Relaxed structures from a DFT study of CH3CH2C(O)CHCHCCH adsorbed on Mo(110)

They can include metastable forms and reference structures, such as a clean host or a free molecule. Learned potentials proposed many of the starting structures, and made any amorphous part.

A slab (C7H8Mo64O), relaxed in rev-vdW-DF2 with the first 32 atoms held:
80
Lattice="10.9074 0 0 -3.6358 10.2836 0 0 0 25" pbc="T T F"
Mo 0 0 6
Mo 2.727 0 6
Mo 5.454 0 6
Mo 8.181 0 6
Mo -0.909 2.571 6
Mo 1.818 2.571 6
Mo 4.545 2.571 6
Mo 7.272 2.571 6
Mo -1.818 5.142 6
Mo 0.909 5.142 6
Mo 3.636 5.142 6
Mo 6.363 5.142 6
Mo -2.727 7.713 6
Mo 0 7.713 6
Mo 2.727 7.713 6
Mo 5.454 7.713 6
Mo 0.909 1.285 8.226
Mo 3.636 1.285 8.226
Mo 6.363 1.285 8.226
Mo 9.089 1.285 8.226
Mo 0 3.856 8.226
Mo 2.727 3.856 8.226
Mo 5.454 3.856 8.226
Mo 8.181 3.856 8.226
Mo -0.909 6.427 8.226
Mo 1.818 6.427 8.226
Mo 4.545 6.427 8.226
Mo 7.272 6.427 8.226
Mo -1.818 8.998 8.226
Mo 0.909 8.998 8.226
Mo 3.636 8.998 8.226
Mo 6.363 8.998 8.226
Mo 1.826 2.56 10.449
Mo 7.283 2.594 10.443
Mo 0.906 5.112 10.426
Mo -0.015 7.687 10.43
Mo 0.004 0.004 10.46
Mo 8.182 0.025 10.457
Mo 4.548 2.567 10.479
Mo 9.997 2.566 10.47
Mo -1.817 5.144 10.457
Mo 3.623 5.141 10.488
Mo 6.357 5.145 10.463
Mo -2.727 7.717 10.453
Mo 2.718 7.707 10.49
Mo 5.46 7.716 10.456
Mo -0.896 10.278 10.472
Mo 1.83 10.276 10.482
Mo 0.932 1.294 12.596
Mo 9.098 1.28 12.594
Mo 5.524 3.833 12.611
Mo 8.179 3.83 12.599
Mo -0.008 3.866 12.571
Mo 2.756 3.86 12.644
Mo -0.883 6.447 12.585
Mo 7.264 6.438 12.605
Mo -1.843 9.009 12.606
Mo 6.4 9.007 12.601
Mo 3.619 1.339 12.67
Mo 6.365 1.303 12.654
Mo 4.655 6.408 12.682
Mo 1.74 6.474 12.656
Mo 0.852 9.031 12.653
Mo 3.712 8.967 12.718
O 3.133 5.549 14.04
C 4.878 0.43 14.208
C 2.288 9.76 14.152
C 2.515 6.695 14.696
C 3.583 7.742 14.763
C 3.305 9.139 14.945
H 4.489 0.711 15.202
H -0.02 5.409 15.332
H 4.503 7.397 15.271
H 3.966 9.747 15.572
H 1.313 4.276 15.66
C 0.836 5.21 15.999
C 1.822 6.372 16.002
H 1.318 7.301 16.319
H 2.613 6.176 16.756
H 0.443 5.037 17.012

A slab (C7H8Mo64O), relaxed in rev-vdW-DF2 with the first 32 atoms held:
80
Lattice="10.9074 0 0 -3.6358 10.2836 0 0 0 25" pbc="T T F"
Mo 0 0 6
Mo 2.727 0 6
Mo 5.454 0 6
Mo 8.181 0 6
Mo -0.909 2.571 6
Mo 1.818 2.571 6
Mo 4.545 2.571 6
Mo 7.272 2.571 6
Mo -1.818 5.142 6
Mo 0.909 5.142 6
Mo 3.636 5.142 6
Mo 6.363 5.142 6
Mo -2.727 7.713 6
Mo 0 7.713 6
Mo 2.727 7.713 6
Mo 5.454 7.713 6
Mo 0.909 1.285 8.226
Mo 3.636 1.285 8.226
Mo 6.363 1.285 8.226
Mo 9.089 1.285 8.226
Mo 0 3.856 8.226
Mo 2.727 3.856 8.226
Mo 5.454 3.856 8.226
Mo 8.181 3.856 8.226
Mo -0.909 6.427 8.226
Mo 1.818 6.427 8.226
Mo 4.545 6.427 8.226
Mo 7.272 6.427 8.226
Mo -1.818 8.998 8.226
Mo 0.909 8.998 8.226
Mo 3.636 8.998 8.226
Mo 6.363 8.998 8.226
Mo 4.566 2.598 10.443
Mo 7.278 2.582 10.435
Mo 3.646 5.171 10.434
Mo -0.016 7.699 10.438
Mo 7.256 10.264 10.446
Mo 8.163 0.007 10.482
Mo -0.903 2.562 10.483
Mo 1.823 2.566 10.47
Mo -1.814 5.135 10.475
Mo 0.915 5.141 10.486
Mo 6.364 5.149 10.475
Mo 2.711 7.726 10.489
Mo 5.447 7.718 10.464
Mo 8.177 7.707 10.474
Mo -0.924 10.26 10.451
Mo 1.807 10.273 10.451
Mo 3.61 1.274 12.59
Mo 9.079 1.313 12.617
Mo 8.201 3.844 12.601
Mo 5.46 3.86 12.585
Mo -0.896 6.42 12.613
Mo 1.795 6.439 12.605
Mo 4.513 6.436 12.606
Mo 7.26 6.44 12.599
Mo -1.785 8.986 12.588
Mo 6.357 9.03 12.604
Mo 0.877 1.281 12.657
Mo 6.373 1.3 12.679
Mo -0.001 3.855 12.701
Mo 2.715 3.899 12.657
Mo 0.877 9.017 12.682
Mo 3.694 8.956 12.661
C 2.534 2.235 14.145
O 2.248 9.792 14.142
C 1.292 2.918 14.238
C 4.929 1.707 14.657
C 6.062 0.784 14.76
C 3.505 1.382 14.796
H 5.197 2.741 14.954
H 0.908 3.182 15.237
H 3.198 0.521 15.399
H 7.988 2.694 15.537
H 7.913 0.158 15.587
C 7.045 0.764 15.899
C 7.508 2.143 16.364
H 6.571 0.229 16.747
H 6.674 2.753 16.74
H 8.242 2.042 17.175

A slab (C7H8Mo64O), relaxed in rev-vdW-DF2 with the first 32 atoms held:
80
Lattice="10.9074 0 0 -3.6358 10.2836 0 0 0 25" pbc="T T F"
Mo 0 0 6
Mo 2.727 0 6
Mo 5.454 0 6
Mo 8.181 0 6
Mo -0.909 2.571 6
Mo 1.818 2.571 6
Mo 4.545 2.571 6
Mo 7.272 2.571 6
Mo -1.818 5.142 6
Mo 0.909 5.142 6
Mo 3.636 5.142 6
Mo 6.363 5.142 6
Mo -2.727 7.713 6
Mo 0 7.713 6
Mo 2.727 7.713 6
Mo 5.454 7.713 6
Mo 0.909 1.285 8.226
Mo 3.636 1.285 8.226
Mo 6.363 1.285 8.226
Mo 9.089 1.285 8.226
Mo 0 3.856 8.226
Mo 2.727 3.856 8.226
Mo 5.454 3.856 8.226
Mo 8.181 3.856 8.226
Mo -0.909 6.427 8.226
Mo 1.818 6.427 8.226
Mo 4.545 6.427 8.226
Mo 7.272 6.427 8.226
Mo -1.818 8.998 8.226
Mo 0.909 8.998 8.226
Mo 3.636 8.998 8.226
Mo 6.363 8.998 8.226
Mo -0.889 2.585 10.45
Mo 1.836 2.594 10.45
Mo 2.721 7.694 10.439
Mo 5.436 7.691 10.447
Mo 0.003 0.009 10.477
Mo 2.721 0.006 10.471
Mo 4.549 2.57 10.458
Mo 7.271 2.559 10.473
Mo -1.818 5.141 10.454
Mo 0.909 5.14 10.47
Mo 3.644 5.13 10.472
Mo 6.362 5.136 10.461
Mo 0.002 7.716 10.455
Mo 8.169 7.725 10.485
Mo 1.817 10.283 10.454
Mo 4.568 10.271 10.456
Mo 0.905 1.291 12.642
Mo 3.668 1.283 12.601
Mo 6.307 1.333 12.62
Mo -0.006 3.843 12.602
Mo 2.723 3.84 12.6
Mo 5.461 3.901 12.616
Mo 8.191 3.862 12.614
Mo -0.907 6.426 12.611
Mo 1.801 6.408 12.57
Mo 4.596 6.449 12.63
Mo 7.349 6.358 12.613
Mo 0.895 9.008 12.608
Mo 3.573 9.009 12.597
Mo 9.039 1.304 12.691
Mo 6.409 8.908 12.729
Mo -1.788 8.984 12.676
C 10.318 0.316 14.126
O 4.871 8.31 14.159
C -3.004 9.886 14.219
C 3.909 9.183 14.724
C 7.911 0.324 14.759
C 9.239 0.88 14.889
H 7.123 0.932 15.231
H 1.091 9.053 15.221
H -2.646 9.615 15.227
H 9.389 1.754 15.53
H 3.004 7.485 15.597
C 3.12 8.554 15.846
C 1.751 9.172 16.104
H 1.805 10.247 16.331
H 3.73 8.605 16.77
H 1.256 8.671 16.948

A slab (C7H8Mo64O), relaxed in rev-vdW-DF2 with the first 32 atoms held:
80
Lattice="10.9074 0 0 -3.6358 10.2836 0 0 0 25" pbc="T T F"
Mo 0 0 6
Mo 2.727 0 6
Mo 5.454 0 6
Mo 8.181 0 6
Mo -0.909 2.571 6
Mo 1.818 2.571 6
Mo 4.545 2.571 6
Mo 7.272 2.571 6
Mo -1.818 5.142 6
Mo 0.909 5.142 6
Mo 3.636 5.142 6
Mo 6.363 5.142 6
Mo -2.727 7.713 6
Mo 0 7.713 6
Mo 2.727 7.713 6
Mo 5.454 7.713 6
Mo 0.909 1.285 8.226
Mo 3.636 1.285 8.226
Mo 6.363 1.285 8.226
Mo 9.089 1.285 8.226
Mo 0 3.856 8.226
Mo 2.727 3.856 8.226
Mo 5.454 3.856 8.226
Mo 8.181 3.856 8.226
Mo -0.909 6.427 8.226
Mo 1.818 6.427 8.226
Mo 4.545 6.427 8.226
Mo 7.272 6.427 8.226
Mo -1.818 8.998 8.226
Mo 0.909 8.998 8.226
Mo 3.636 8.998 8.226
Mo 6.363 8.998 8.226
Mo 9.979 2.548 10.429
Mo 4.532 2.574 10.45
Mo 7.243 2.556 10.424
Mo 2.744 7.731 10.441
Mo 0.004 0.001 10.453
Mo 2.73 0.005 10.46
Mo 8.182 0.003 10.459
Mo 1.809 2.58 10.472
Mo 0.898 5.149 10.483
Mo 3.631 5.144 10.479
Mo 6.366 5.128 10.487
Mo 9.088 5.132 10.489
Mo -2.725 7.72 10.456
Mo 0.022 7.72 10.459
Mo 5.458 7.71 10.461
Mo 1.813 10.279 10.469
Mo 0.928 1.264 12.603
Mo 3.639 1.309 12.598
Mo 6.374 1.279 12.572
Mo 9.098 1.316 12.586
Mo 5.454 3.884 12.649
Mo 4.498 6.487 12.611
Mo -1.823 9.033 12.603
Mo 0.902 9.006 12.594
Mo 3.611 8.992 12.602
Mo 6.374 8.997 12.606
Mo 0.05 3.814 12.653
Mo 8.255 3.801 12.651
Mo 2.786 3.855 12.669
Mo 1.835 6.438 12.654
Mo -0.97 6.484 12.722
Mo 7.202 6.523 12.67
O 6.943 4.821 14.039
C 0.277 5.425 14.144
C 1.513 4.737 14.205
C 8.226 4.604 14.687
C -2.048 5.949 14.814
C -0.644 6.163 14.96
H 1.902 4.464 15.201
H 8.224 6.696 15.323
H 9.959 2.598 15.608
H -0.287 6.999 15.57
H 7.448 2.881 15.66
C 8.12 3.72 15.909
C 9.464 3.186 16.399
H -0.765 4.004 16.684
H 7.629 4.3 16.718
H 9.324 2.538 17.275

A slab (C7H8Mo64O), relaxed in rev-vdW-DF2 with the first 32 atoms held:
80
Lattice="10.9074 0 0 -3.6358 10.2836 0 0 0 25" pbc="T T F"
Mo 0 0 6
Mo 2.727 0 6
Mo 5.454 0 6
Mo 8.181 0 6
Mo -0.909 2.571 6
Mo 1.818 2.571 6
Mo 4.545 2.571 6
Mo 7.272 2.571 6
Mo -1.818 5.142 6
Mo 0.909 5.142 6
Mo 3.636 5.142 6
Mo 6.363 5.142 6
Mo -2.727 7.713 6
Mo 0 7.713 6
Mo 2.727 7.713 6
Mo 5.454 7.713 6
Mo 0.909 1.285 8.226
Mo 3.636 1.285 8.226
Mo 6.363 1.285 8.226
Mo 9.089 1.285 8.226
Mo 0 3.856 8.226
Mo 2.727 3.856 8.226
Mo 5.454 3.856 8.226
Mo 8.181 3.856 8.226
Mo -0.909 6.427 8.226
Mo 1.818 6.427 8.226
Mo 4.545 6.427 8.226
Mo 7.272 6.427 8.226
Mo -1.818 8.998 8.226
Mo 0.909 8.998 8.226
Mo 3.636 8.998 8.226
Mo 6.363 8.998 8.226
Mo 2.734 0.006 10.445
Mo 8.17 0.014 10.441
Mo 10.884 0.011 10.448
Mo 0.909 5.125 10.427
Mo 6.362 5.139 10.438
Mo 9.077 5.128 10.449
Mo 5.466 0.001 10.46
Mo 1.818 2.581 10.455
Mo 4.545 2.574 10.461
Mo 7.272 2.566 10.472
Mo 9.996 2.571 10.456
Mo 3.632 5.159 10.479
Mo -2.724 7.703 10.476
Mo 0.009 7.699 10.487
Mo 2.716 7.733 10.493
Mo 5.441 7.71 10.493
Mo 6.361 1.245 12.593
Mo 0.891 1.299 12.612
Mo 3.626 1.28 12.588
Mo 9.074 1.278 12.616
Mo 0.009 3.86 12.609
Mo 2.722 3.876 12.62
Mo 5.482 3.911 12.591
Mo 8.194 3.851 12.58
Mo -1.984 9.1 12.624
Mo 6.288 9.075 12.595
Mo -0.791 6.327 12.652
Mo 1.889 6.368 12.726
Mo 4.692 6.354 12.654
Mo 7.344 6.514 12.675
Mo 3.57 9.007 12.685
Mo 0.77 9.037 12.757
C -2.069 7.431 14.123
O 3.467 7.365 14.068
C -0.711 7.913 14.1
C 2.2 7.103 14.749
C 1.568 8.433 14.919
C 0.169 8.654 14.961
H -2.54 7.265 15.106
H 2.441 4.254 15.197
H 2.192 9.176 15.44
H 4.038 4.999 15.513
H -0.236 9.478 15.557
C 3.007 4.914 15.887
C 2.332 6.273 16.012
H 1.304 6.15 16.392
H 2.872 6.883 16.765
H 3.041 4.402 16.861
